Monoclinic Bi2PS2 from first principles

This crystal was derived from Bi2AsS2 (C2/m; itself a constructed crystal) by replacing As by P.

How was it computed?
We optimised the atoms and lattice with plane-wave r2SCAN in VASP, keeping the symmetry. We then ran the hybrid HSE06 (VASP) on the result. For comparison we relaxed it with PBEsol (VASP).

Computing times, on virtual CPUs of a shared Intel Xeon server
Method | k-points | One run
r2SCAN (VASP) | 9×9×3 | 3 min on 12 CPUs
PBEsol (VASP) | 9×9×3 | 3.4 min on 2 CPUs
mTASK (VASP) | 9×9×3 | 2.7 min on 8 CPUs
LAK (VASP) | 9×9×3 | 3.4 min on 4 CPUs
HSE06 (VASP) | 5×5×2 | 39 min on 16 CPUs
One run is the wall time to compute the 10-atom cell from scratch, at fixed geometry with those k-points, plus any analysis of its bands, orbitals and charges, which differs between methods.

Spin-orbit coupling is left out of the properties listed below, though the crystal holds Bi. The formation energy's elemental references include orthorhombic P and the S8 molecule. Optical values are for the mean permittivity over polarisations, from direct transitions, broadened by 0.1 eV or more, and lack excitons, local fields and phonons. They have a k-mesh of their own (12×12×4), which can leave them a few per cent off. For HSE06 they come from the transitions of r2SCAN, all moved by the difference between the direct gaps, which can jump by a few tenths of an eV where that gap changes its k-point or its bands. The onset of absorption is not the band gap. In tests on known crystals, it was typically 23% too low in PBEsol and 8% too low in r2SCAN, but 9% too high with the hybrid HSE06.

Where are the atoms?
data_Bi2PS2
_symmetry_space_group_name_H-M 'C2/m'
_symmetry_Int_Tables_number 12
_cell_length_a 10.732
_cell_length_b 4.018
_cell_length_c 12.791
_cell_angle_alpha 90
_cell_angle_beta 112.35
_cell_angle_gamma 90
loop_
_atom_site_label
_atom_site_fract_x
_atom_site_fract_y
_atom_site_fract_z
S1 0.3342 0 0.4224
S2 0.5247 0 0.2349
P1 0.105 0 0.0087
Bi1 0.0868 0 0.3962
Bi2 0.7192 0 0.1559

What does the calculation predict?
Band gap (eV): r2SCAN gives 0.47, HSE06 gives 0.64, PBEsol gives 0.06
Formation energy (eV/atom): r2SCAN gives −0.249, PBEsol gives −0.223
Volume per atom (Å³): r2SCAN gives 25.51, PBEsol gives 23.89
Onset of strong absorption (10 per μm), in eV: r2SCAN gives 1.77, HSE06 gives 1.88, PBEsol gives 1.26

In r2SCAN the gap is direct; the valence edge is mainly Bi p and P p. mTASK in the program VASP disagrees on the band gap, giving 0.97 eV. LAK in the program VASP disagrees on the volume per atom, giving 27.52 Å³.

What is known of its stability?
At 0 K, the machine-learned potential MACE-MPA-0 finds no imaginary vibration in a supercell of 40 atoms.